Relaxed structures from a DFT study of the Ru adatom on Al/Ru-terminated Os2Al3-type Ru2Al3(112)

They can include metastable forms and reference structures, such as a clean host or a free molecule. Learned potentials proposed many of the starting structures, and made any amorphous part.

A slab (Al56Ru37), relaxed in r2SCAN with the first 40 atoms held:
93
Lattice="8.7033 -7.467 0 8.7033 7.467 0 0 0 24" pbc="T T F"
Al 4.352 -0.114 6.5
Al 8.703 -0.113 6.5
Al 13.055 -0.113 6.5
Al 8.703 7.354 6.5
Ru 2.176 1.09 6.867
Ru 6.527 1.09 6.867
Ru 10.879 1.09 6.867
Ru 15.231 1.09 6.867
Al 8.703 -4.931 7.307
Al 4.352 2.536 7.307
Al 8.703 2.536 7.307
Al 13.055 2.536 7.307
Ru 6.527 -3.485 7.748
Ru 10.879 -3.485 7.748
Ru 6.527 3.982 7.748
Ru 10.879 3.982 7.748
Al 4.352 -2.281 8.114
Al 8.703 -2.281 8.114
Al 13.055 -2.281 8.114
Al 8.703 5.186 8.114
Al 2.176 -0.748 8.581
Al 6.527 -0.748 8.581
Al 10.879 -0.747 8.581
Al 15.231 -0.747 8.581
Ru 8.703 -7.011 8.948
Ru 4.352 0.456 8.948
Ru 8.703 0.456 8.948
Ru 13.055 0.456 8.948
Al 6.527 -5.565 9.389
Al 10.879 -5.565 9.389
Al 6.527 1.902 9.389
Al 10.879 1.902 9.389
Ru 8.703 -4.119 9.829
Ru 4.352 3.348 9.829
Ru 8.703 3.348 9.829
Ru 13.055 3.348 9.829
Al 6.527 -2.915 10.196
Al 10.879 -2.915 10.196
Al 6.527 4.552 10.196
Al 10.879 4.552 10.196
Al 4.354 -1.384 10.643
Al 8.703 -1.388 10.642
Al 13.056 -1.388 10.642
Al 8.701 6.083 10.643
Ru 2.176 -0.181 11.001
Ru 6.526 -0.179 11.012
Ru 10.879 -0.177 11.011
Ru 15.232 -0.179 11.012
Al 8.696 -6.187 11.502
Al 4.359 1.28 11.502
Al 8.7 1.279 11.479
Al 13.058 1.279 11.479
Ru 6.532 -4.727 11.93
Ru 10.879 -4.717 11.913
Ru 6.523 2.74 11.93
Ru 10.879 2.739 11.92
Al 4.354 -3.529 12.272
Al 8.703 -3.528 12.28
Al 13.056 -3.528 12.28
Al 8.701 3.938 12.272
Al 6.53 -2.039 12.724
Al 10.879 -2.03 12.733
Al 6.525 5.428 12.724
Al 10.879 5.4 12.74
Ru 4.354 -0.848 13.06
Ru 8.701 -0.835 13.05
Ru 13.057 -0.835 13.05
Ru 8.701 6.619 13.06
Al 2.176 0.626 13.402
Al 6.502 0.649 13.516
Al 10.879 0.645 13.516
Al 15.256 0.649 13.516
Ru 8.733 -5.33 14.048
Ru 4.322 2.136 14.048
Ru 8.699 2.088 13.98
Ru 13.059 2.088 13.98
Al 6.516 -4.16 14.473
Al 10.879 -4.109 14.492
Al 6.539 3.307 14.473
Al 10.879 3.275 14.514
Al 4.306 -2.737 14.888
Al 8.701 -2.699 14.879
Al 13.057 -2.699 14.879
Al 8.749 4.73 14.888
Ru 6.517 -1.446 15.108
Ru 10.879 -1.393 15.119
Ru 15.242 -1.446 15.108
Ru 2.176 -1.348 15.107
Al 4.428 0.019 15.431
Al 8.653 0.031 15.379
Al 13.105 0.031 15.379
Al 17.33 0.019 15.431
Ru 2.176 1.176 15.762

A slab (Al56Ru37), relaxed in r2SCAN with the first 40 atoms held:
93
Lattice="8.7033 -7.467 0 8.7033 7.467 0 0 0 24" pbc="T T F"
Al 4.352 -0.114 6.5
Al 8.703 -0.113 6.5
Al 13.055 -0.113 6.5
Al 8.703 7.354 6.5
Ru 2.176 1.09 6.867
Ru 6.527 1.09 6.867
Ru 10.879 1.09 6.867
Ru 15.231 1.09 6.867
Al 8.703 -4.931 7.307
Al 4.352 2.536 7.307
Al 8.703 2.536 7.307
Al 13.055 2.536 7.307
Ru 6.527 -3.485 7.748
Ru 10.879 -3.485 7.748
Ru 6.527 3.982 7.748
Ru 10.879 3.982 7.748
Al 4.352 -2.281 8.114
Al 8.703 -2.281 8.114
Al 13.055 -2.281 8.114
Al 8.703 5.186 8.114
Al 2.176 -0.748 8.581
Al 6.527 -0.748 8.581
Al 10.879 -0.747 8.581
Al 15.231 -0.747 8.581
Ru 8.703 -7.011 8.948
Ru 4.352 0.456 8.948
Ru 8.703 0.456 8.948
Ru 13.055 0.456 8.948
Al 6.527 -5.565 9.389
Al 10.879 -5.565 9.389
Al 6.527 1.902 9.389
Al 10.879 1.902 9.389
Ru 8.703 -4.119 9.829
Ru 4.352 3.348 9.829
Ru 8.703 3.348 9.829
Ru 13.055 3.348 9.829
Al 6.527 -2.915 10.196
Al 10.879 -2.915 10.196
Al 6.527 4.552 10.196
Al 10.879 4.552 10.196
Al 4.358 -1.385 10.637
Al 8.703 -1.372 10.643
Al 13.048 -1.385 10.637
Al 8.703 6.067 10.649
Ru 2.181 -0.189 11.005
Ru 6.53 -0.183 11.021
Ru 10.877 -0.183 11.021
Ru 15.225 -0.189 11.005
Al 8.703 -6.221 11.319
Al 4.344 1.284 11.489
Al 8.703 1.287 11.484
Al 13.063 1.284 11.489
Ru 6.521 2.742 11.926
Ru 10.885 2.742 11.926
Ru 6.565 -4.727 11.961
Ru 10.842 -4.728 11.961
Al 4.358 -3.519 12.261
Al 8.703 -3.497 12.264
Al 13.049 -3.519 12.261
Al 8.703 3.95 12.258
Al 6.534 5.416 12.739
Al 10.873 5.416 12.739
Al 6.531 -2.049 12.774
Al 10.875 -2.049 12.774
Ru 4.356 -0.844 13.048
Ru 13.05 -0.844 13.048
Ru 8.703 -0.822 13.081
Ru 8.703 6.641 13.07
Al 2.213 0.608 13.493
Al 15.194 0.608 13.493
Al 6.506 0.66 13.519
Al 10.901 0.66 13.519
Ru 8.703 -5.52 13.795
Ru 4.316 2.134 14
Ru 8.703 2.14 13.983
Ru 13.091 2.134 14
Al 6.515 3.292 14.504
Al 10.892 3.291 14.505
Al 6.566 -4.176 14.627
Al 10.841 -4.176 14.627
Al 4.363 -2.719 14.857
Al 13.044 -2.719 14.857
Al 8.703 4.73 14.87
Al 8.703 -2.479 14.998
Ru 2.18 -1.424 15.125
Ru 6.491 -1.354 15.146
Ru 10.915 -1.355 15.146
Ru 15.226 -1.423 15.125
Al 4.325 0.058 15.371
Al 13.08 0.058 15.371
Al 8.704 0.157 15.402
Al 8.704 7.457 15.469
Ru 8.704 -4.729 15.952

A slab (Al56Ru37), relaxed in r2SCAN with the first 40 atoms held:
93
Lattice="8.7033 -7.467 0 8.7033 7.467 0 0 0 24" pbc="T T F"
Al 4.352 -0.114 6.5
Al 8.703 -0.113 6.5
Al 13.055 -0.113 6.5
Al 8.703 7.354 6.5
Ru 2.176 1.09 6.867
Ru 6.527 1.09 6.867
Ru 10.879 1.09 6.867
Ru 15.231 1.09 6.867
Al 8.703 -4.931 7.307
Al 4.352 2.536 7.307
Al 8.703 2.536 7.307
Al 13.055 2.536 7.307
Ru 6.527 -3.485 7.748
Ru 10.879 -3.485 7.748
Ru 6.527 3.982 7.748
Ru 10.879 3.982 7.748
Al 4.352 -2.281 8.114
Al 8.703 -2.281 8.114
Al 13.055 -2.281 8.114
Al 8.703 5.186 8.114
Al 2.176 -0.748 8.581
Al 6.527 -0.748 8.581
Al 10.879 -0.747 8.581
Al 15.231 -0.747 8.581
Ru 8.703 -7.011 8.948
Ru 4.352 0.456 8.948
Ru 8.703 0.456 8.948
Ru 13.055 0.456 8.948
Al 6.527 -5.565 9.389
Al 10.879 -5.565 9.389
Al 6.527 1.902 9.389
Al 10.879 1.902 9.389
Ru 8.703 -4.119 9.829
Ru 4.352 3.348 9.829
Ru 8.703 3.348 9.829
Ru 13.055 3.348 9.829
Al 6.527 -2.915 10.196
Al 10.879 -2.915 10.196
Al 6.527 4.552 10.196
Al 10.879 4.552 10.196
Al 4.355 -1.391 10.632
Al 8.7 6.076 10.632
Al 8.704 -1.395 10.665
Al 13.054 -1.395 10.665
Ru 2.176 -0.183 11.003
Ru 6.535 -0.188 11.017
Ru 10.879 -0.197 10.988
Ru 15.223 -0.188 11.017
Al 8.697 -6.2 11.474
Al 4.359 1.267 11.474
Al 8.699 1.283 11.47
Al 13.059 1.283 11.47
Ru 6.529 -4.734 11.928
Ru 10.879 -4.743 11.939
Ru 6.526 2.733 11.928
Ru 10.879 2.779 11.877
Al 4.365 -3.519 12.268
Al 8.722 -3.538 12.301
Al 13.037 -3.538 12.301
Al 8.689 3.948 12.268
Al 6.555 -2.056 12.732
Al 6.501 5.412 12.732
Al 10.879 5.406 12.718
Al 10.879 -2.018 12.861
Ru 4.359 -0.875 13.041
Ru 8.696 6.592 13.042
Ru 8.729 -0.823 13.099
Ru 13.03 -0.822 13.099
Al 10.879 0.757 13.279
Al 2.176 0.562 13.486
Al 6.533 0.618 13.519
Al 15.226 0.619 13.52
Ru 8.674 -5.444 13.969
Ru 4.382 2.022 13.969
Ru 8.733 2.102 13.99
Ru 13.025 2.103 13.99
Al 10.88 -4.448 14.492
Al 6.54 -4.19 14.485
Al 6.515 3.277 14.485
Al 10.879 3.314 14.476
Al 4.348 -2.763 14.873
Al 8.765 -2.714 14.932
Al 12.994 -2.712 14.932
Al 8.707 4.704 14.873
Ru 2.176 -1.45 15.11
Ru 6.524 -1.474 15.117
Ru 15.235 -1.475 15.117
Ru 10.88 -0.735 15.219
Al 4.387 -0.035 15.377
Al 8.667 7.433 15.377
Al 8.497 0.1 15.457
Al 13.263 0.101 15.457
Ru 10.879 -2.805 16.208

A slab (Al56Ru37), relaxed in r2SCAN with the first 40 atoms held:
93
Lattice="8.7033 -7.467 0 8.7033 7.467 0 0 0 24" pbc="T T F"
Al 4.352 -0.114 6.5
Al 8.703 -0.113 6.5
Al 13.055 -0.113 6.5
Al 8.703 7.354 6.5
Ru 2.176 1.09 6.867
Ru 6.527 1.09 6.867
Ru 10.879 1.09 6.867
Ru 15.231 1.09 6.867
Al 8.703 -4.931 7.307
Al 4.352 2.536 7.307
Al 8.703 2.536 7.307
Al 13.055 2.536 7.307
Ru 6.527 -3.485 7.748
Ru 10.879 -3.485 7.748
Ru 6.527 3.982 7.748
Ru 10.879 3.982 7.748
Al 4.352 -2.281 8.114
Al 8.703 -2.281 8.114
Al 13.055 -2.281 8.114
Al 8.703 5.186 8.114
Al 2.176 -0.748 8.581
Al 6.527 -0.748 8.581
Al 10.879 -0.747 8.581
Al 15.231 -0.747 8.581
Ru 8.703 -7.011 8.948
Ru 4.352 0.456 8.948
Ru 8.703 0.456 8.948
Ru 13.055 0.456 8.948
Al 6.527 -5.565 9.389
Al 10.879 -5.565 9.389
Al 6.527 1.902 9.389
Al 10.879 1.902 9.389
Ru 8.703 -4.119 9.829
Ru 4.352 3.348 9.829
Ru 8.703 3.348 9.829
Ru 13.055 3.348 9.829
Al 6.527 -2.915 10.196
Al 10.879 -2.915 10.196
Al 6.527 4.552 10.196
Al 10.879 4.552 10.196
Al 4.343 -1.387 10.641
Al 8.71 -1.395 10.644
Al 13.055 -1.384 10.643
Al 8.704 6.08 10.643
Ru 2.174 -0.169 11.011
Ru 6.539 -0.197 10.983
Ru 10.864 -0.176 11.021
Ru 15.234 -0.156 11
Al 8.709 -6.174 11.477
Al 4.342 1.281 11.494
Al 8.705 1.279 11.482
Al 13.055 1.282 11.494
Ru 6.527 -4.708 11.928
Ru 10.898 -4.717 11.945
Ru 6.536 2.742 11.917
Ru 10.86 2.734 11.94
Al 4.333 -3.526 12.283
Al 8.709 -3.519 12.299
Al 13.076 -3.529 12.302
Al 8.699 3.938 12.296
Al 6.511 -2.061 12.719
Al 10.908 -2.045 12.699
Al 10.864 5.434 12.722
Al 6.539 5.486 12.702
Ru 13.067 -0.827 13.046
Ru 8.711 6.662 13.044
Ru 4.335 -0.845 13.056
Ru 8.707 -0.808 13.14
Al 6.477 0.609 13.322
Al 2.203 0.656 13.532
Al 10.891 0.667 13.533
Al 15.233 0.669 13.501
Ru 8.716 -5.357 13.992
Ru 13.054 2.109 14.015
Ru 4.433 2.111 14.099
Ru 8.64 2.076 14.116
Al 6.527 3.448 14.396
Al 6.538 -4.166 14.49
Al 10.897 -4.153 14.494
Al 10.876 3.318 14.489
Al 4.396 -2.729 14.919
Al 13.047 -2.68 14.921
Al 8.704 4.798 14.882
Al 8.699 -2.763 15.035
Ru 2.177 -1.44 15.105
Ru 10.848 -1.399 15.062
Ru 15.238 -1.365 15.098
Ru 6.586 -1.309 15.081
Al 8.755 -7.42 15.378
Al 4.319 -0.07 15.416
Al 13 0.013 15.382
Ru 8.824 -0.064 15.524
Al 6.615 1.21 15.813

A slab (Al56Ru37), relaxed in r2SCAN with the first 40 atoms held:
93
Lattice="8.7033 -7.467 0 8.7033 7.467 0 0 0 24" pbc="T T F"
Al 4.352 -0.114 6.5
Al 8.703 -0.113 6.5
Al 13.055 -0.113 6.5
Al 8.703 7.354 6.5
Ru 2.176 1.09 6.867
Ru 6.527 1.09 6.867
Ru 10.879 1.09 6.867
Ru 15.231 1.09 6.867
Al 8.703 -4.931 7.307
Al 4.352 2.536 7.307
Al 8.703 2.536 7.307
Al 13.055 2.536 7.307
Ru 6.527 -3.485 7.748
Ru 10.879 -3.485 7.748
Ru 6.527 3.982 7.748
Ru 10.879 3.982 7.748
Al 4.352 -2.281 8.114
Al 8.703 -2.281 8.114
Al 13.055 -2.281 8.114
Al 8.703 5.186 8.114
Al 2.176 -0.748 8.581
Al 6.527 -0.748 8.581
Al 10.879 -0.747 8.581
Al 15.231 -0.747 8.581
Ru 8.703 -7.011 8.948
Ru 4.352 0.456 8.948
Ru 8.703 0.456 8.948
Ru 13.055 0.456 8.948
Al 6.527 -5.565 9.389
Al 10.879 -5.565 9.389
Al 6.527 1.902 9.389
Al 10.879 1.902 9.389
Ru 8.703 -4.119 9.829
Ru 4.352 3.348 9.829
Ru 8.703 3.348 9.829
Ru 13.055 3.348 9.829
Al 6.527 -2.915 10.196
Al 10.879 -2.915 10.196
Al 6.527 4.552 10.196
Al 10.879 4.552 10.196
Al 4.351 -1.386 10.642
Al 8.703 -1.389 10.649
Al 13.056 -1.386 10.642
Al 8.703 6.083 10.637
Ru 2.175 -0.176 11.008
Ru 6.534 -0.178 11.013
Ru 10.873 -0.178 11.013
Ru 15.232 -0.176 11.008
Al 8.703 -6.18 11.479
Al 4.35 1.276 11.491
Al 8.703 1.263 11.468
Al 13.056 1.276 11.491
Ru 6.529 -4.72 11.923
Ru 10.878 -4.72 11.923
Ru 6.534 2.742 11.933
Ru 10.872 2.742 11.933
Al 4.346 -3.527 12.281
Al 8.703 -3.519 12.292
Al 13.061 -3.527 12.281
Al 8.703 3.957 12.266
Al 6.515 -2.046 12.698
Al 10.892 -2.046 12.699
Al 6.53 5.431 12.735
Al 10.877 5.431 12.735
Ru 8.703 6.645 13.044
Ru 4.346 -0.846 13.051
Ru 8.703 -0.828 13.121
Ru 13.06 -0.846 13.051
Al 2.182 0.641 13.507
Al 15.225 0.641 13.507
Al 6.533 0.658 13.52
Al 10.874 0.657 13.52
Ru 8.703 -5.357 14.001
Ru 4.346 2.096 14.001
Ru 8.704 2.093 13.984
Ru 13.061 2.096 14.001
Al 6.516 -4.152 14.474
Al 10.891 -4.152 14.474
Al 6.507 3.309 14.486
Al 10.9 3.309 14.486
Al 4.365 -2.719 14.907
Al 13.042 -2.719 14.907
Al 8.703 4.783 14.866
Al 8.704 -2.812 14.995
Ru 2.175 -1.406 15.117
Ru 6.598 -1.4 15.066
Ru 10.809 -1.4 15.066
Ru 15.232 -1.407 15.117
Al 8.703 -7.433 15.374
Al 4.434 0.001 15.376
Al 12.973 0.001 15.376
Ru 8.703 -0.207 15.607
Al 8.705 2.146 16.376

A slab (Al56Ru37), relaxed in r2SCAN with the first 40 atoms held:
93
Lattice="8.7033 -7.467 0 8.7033 7.467 0 0 0 24" pbc="T T F"
Al 4.352 -0.114 6.5
Al 8.703 -0.113 6.5
Al 13.055 -0.113 6.5
Al 8.703 7.354 6.5
Ru 2.176 1.09 6.867
Ru 6.527 1.09 6.867
Ru 10.879 1.09 6.867
Ru 15.231 1.09 6.867
Al 8.703 -4.931 7.307
Al 4.352 2.536 7.307
Al 8.703 2.536 7.307
Al 13.055 2.536 7.307
Ru 6.527 -3.485 7.748
Ru 10.879 -3.485 7.748
Ru 6.527 3.982 7.748
Ru 10.879 3.982 7.748
Al 4.352 -2.281 8.114
Al 8.703 -2.281 8.114
Al 13.055 -2.281 8.114
Al 8.703 5.186 8.114
Al 2.176 -0.748 8.581
Al 6.527 -0.748 8.581
Al 10.879 -0.747 8.581
Al 15.231 -0.747 8.581
Ru 8.703 -7.011 8.948
Ru 4.352 0.456 8.948
Ru 8.703 0.456 8.948
Ru 13.055 0.456 8.948
Al 6.527 -5.565 9.389
Al 10.879 -5.565 9.389
Al 6.527 1.902 9.389
Al 10.879 1.902 9.389
Ru 8.703 -4.119 9.829
Ru 4.352 3.348 9.829
Ru 8.703 3.348 9.829
Ru 13.055 3.348 9.829
Al 6.527 -2.915 10.196
Al 10.879 -2.915 10.196
Al 6.527 4.552 10.196
Al 10.879 4.552 10.196
Al 4.356 -1.39 10.646
Al 8.702 -1.382 10.643
Al 13.057 -1.382 10.643
Al 8.699 6.077 10.646
Ru 2.176 -0.185 10.975
Ru 6.53 -0.176 11.016
Ru 10.879 -0.16 11
Ru 15.229 -0.176 11.016
Al 8.692 -6.19 11.474
Al 4.363 1.277 11.474
Al 8.699 1.284 11.495
Al 13.059 1.284 11.495
Ru 10.879 -4.744 11.908
Ru 10.879 2.754 11.924
Ru 6.551 -4.731 11.951
Ru 6.504 2.736 11.952
Al 4.356 -3.526 12.275
Al 8.711 -3.499 12.302
Al 13.047 -3.499 12.302
Al 8.699 3.941 12.276
Al 6.523 -2.041 12.733
Al 10.879 -1.953 12.702
Al 6.532 5.426 12.733
Al 10.879 5.413 12.764
Ru 4.357 -0.826 13.062
Ru 8.694 -0.824 13.059
Ru 13.065 -0.824 13.059
Ru 8.698 6.641 13.062
Al 2.176 0.577 13.327
Al 6.508 0.646 13.541
Al 15.251 0.646 13.541
Al 10.879 0.681 13.47
Ru 8.811 -5.328 14.046
Ru 4.244 2.139 14.047
Ru 8.705 2.107 14.009
Ru 13.053 2.108 14.009
Ru 10.88 -3.862 14.393
Al 6.526 -4.183 14.508
Al 6.529 3.285 14.508
Al 10.879 3.273 14.505
Al 4.31 -2.711 14.885
Al 8.745 4.756 14.885
Al 8.689 -2.69 14.99
Al 13.07 -2.689 14.99
Ru 6.518 -1.453 15.115
Ru 15.241 -1.453 15.115
Ru 10.879 -1.334 15.083
Ru 2.176 -1.239 15.172
Al 4.438 0.007 15.404
Al 8.644 0.035 15.404
Al 13.116 0.037 15.404
Al 17.319 0.007 15.404
Al 2.175 1.437 15.736

A slab (Al56Ru37), relaxed in r2SCAN with the first 40 atoms held:
93
Lattice="8.7033 -7.467 0 8.7033 7.467 0 0 0 24" pbc="T T F"
Al 4.352 -0.114 6.5
Al 8.703 -0.113 6.5
Al 13.055 -0.113 6.5
Al 8.703 7.354 6.5
Ru 2.176 1.09 6.867
Ru 6.527 1.09 6.867
Ru 10.879 1.09 6.867
Ru 15.231 1.09 6.867
Al 8.703 -4.931 7.307
Al 4.352 2.536 7.307
Al 8.703 2.536 7.307
Al 13.055 2.536 7.307
Ru 6.527 -3.485 7.748
Ru 10.879 -3.485 7.748
Ru 6.527 3.982 7.748
Ru 10.879 3.982 7.748
Al 4.352 -2.281 8.114
Al 8.703 -2.281 8.114
Al 13.055 -2.281 8.114
Al 8.703 5.186 8.114
Al 2.176 -0.748 8.581
Al 6.527 -0.748 8.581
Al 10.879 -0.747 8.581
Al 15.231 -0.747 8.581
Ru 8.703 -7.011 8.948
Ru 4.352 0.456 8.948
Ru 8.703 0.456 8.948
Ru 13.055 0.456 8.948
Al 6.527 -5.565 9.389
Al 10.879 -5.565 9.389
Al 6.527 1.902 9.389
Al 10.879 1.902 9.389
Ru 8.703 -4.119 9.829
Ru 4.352 3.348 9.829
Ru 8.703 3.348 9.829
Ru 13.055 3.348 9.829
Al 6.527 -2.915 10.196
Al 10.879 -2.915 10.196
Al 6.527 4.552 10.196
Al 10.879 4.552 10.196
Al 4.35 -1.387 10.637
Al 8.708 -1.383 10.649
Al 13.05 -1.383 10.649
Al 8.705 6.08 10.637
Ru 2.176 -0.172 11.006
Ru 6.534 -0.18 11.014
Ru 10.879 -0.184 11.015
Ru 15.224 -0.18 11.014
Al 8.684 -6.201 11.472
Al 4.37 1.266 11.472
Al 8.702 1.289 11.485
Al 13.056 1.289 11.485
Ru 10.879 -4.789 11.867
Ru 6.543 -4.729 11.943
Ru 6.512 2.739 11.943
Ru 10.879 2.757 11.914
Al 4.358 -3.515 12.266
Al 8.724 -3.522 12.269
Al 13.034 -3.522 12.269
Al 8.697 3.952 12.266
Al 6.536 -2.04 12.728
Al 6.518 5.427 12.728
Al 10.879 5.432 12.726
Al 10.879 -2.012 12.837
Ru 4.359 -0.835 13.046
Ru 8.695 6.632 13.046
Ru 8.711 -0.81 13.073
Ru 13.047 -0.81 13.073
Al 10.879 0.71 13.447
Al 2.176 0.611 13.532
Al 6.513 0.649 13.527
Al 15.244 0.65 13.527
Ru 8.764 -5.346 14.009
Ru 4.291 2.121 14.009
Ru 8.703 2.13 14.004
Ru 13.055 2.13 14.004
Ru 10.879 -4.046 14.417
Al 6.553 -4.165 14.497
Al 6.502 3.302 14.497
Al 10.879 3.333 14.482
Al 4.353 -2.739 14.872
Al 8.743 -2.638 14.88
Al 13.015 -2.638 14.881
Al 8.702 4.728 14.872
Ru 2.176 -1.412 15.125
Ru 6.524 -1.436 15.104
Ru 15.234 -1.436 15.104
Ru 10.879 -1.162 15.216
Al 4.371 -0.01 15.361
Al 17.387 -0.01 15.361
Al 8.617 0.079 15.42
Al 13.141 0.079 15.42
Al 10.879 -3.089 16.631
